Relaxed structures from a DFT study of a free-standing (110) film of 3 cation layers cut from cubic (Fm-3m) ZrO2; bare

They can include metastable forms, forms that only their symmetry keeps from distorting, and reference structures, such as a clean host or a free molecule. Many lattices were held, and may come from another functional. Learned potentials proposed many of the starting structures, and made any amorphous part.

A film (12 O and 6 Zr atoms), relaxed in r2SCAN+rVV10:
18
Lattice="5.0797 0 0 0 7.1838 0 0 0 19.3" pbc="T T F"
O 4.389 1.743 7.011
O 1.7 6.041 7.463
Zr 0.242 0.118 7.931
O 4.306 5.245 7.86
Zr 5.056 3.285 7.994
O 1.423 1.838 8.311
Zr 2.716 5.509 9.123
O 3.82 0.228 9.412
O 3.825 3.158 9.582
O 1.263 4.051 9.718
O 1.269 6.981 9.888
Zr 2.373 1.699 10.177
O 3.665 5.371 10.989
Zr 0.032 3.923 11.306
O 0.783 1.964 11.44
Zr 4.847 7.09 11.37
O 3.389 1.169 11.838
O 0.7 5.465 12.289

A film (12 O and 6 Zr atoms), relaxed in r2SCAN+rVV10 with its symmetry held:
18
Lattice="5.0797 0 0 0 7.1838 0 0 0 17.6" pbc="T T F"
O 1.225 1.796 7.007
O 3.855 1.796 7.007
O 1.225 5.388 7.007
O 3.855 5.388 7.007
Zr 0 0 7.167
Zr 0 3.592 7.167
O 1.273 0 8.8
O 3.807 0 8.8
Zr 2.54 1.796 8.8
O 1.273 3.592 8.8
O 3.807 3.592 8.8
Zr 2.54 5.388 8.8
Zr 0 0 10.433
Zr 0 3.592 10.433
O 1.225 1.796 10.593
O 3.855 1.796 10.593
O 1.225 5.388 10.593
O 3.855 5.388 10.593
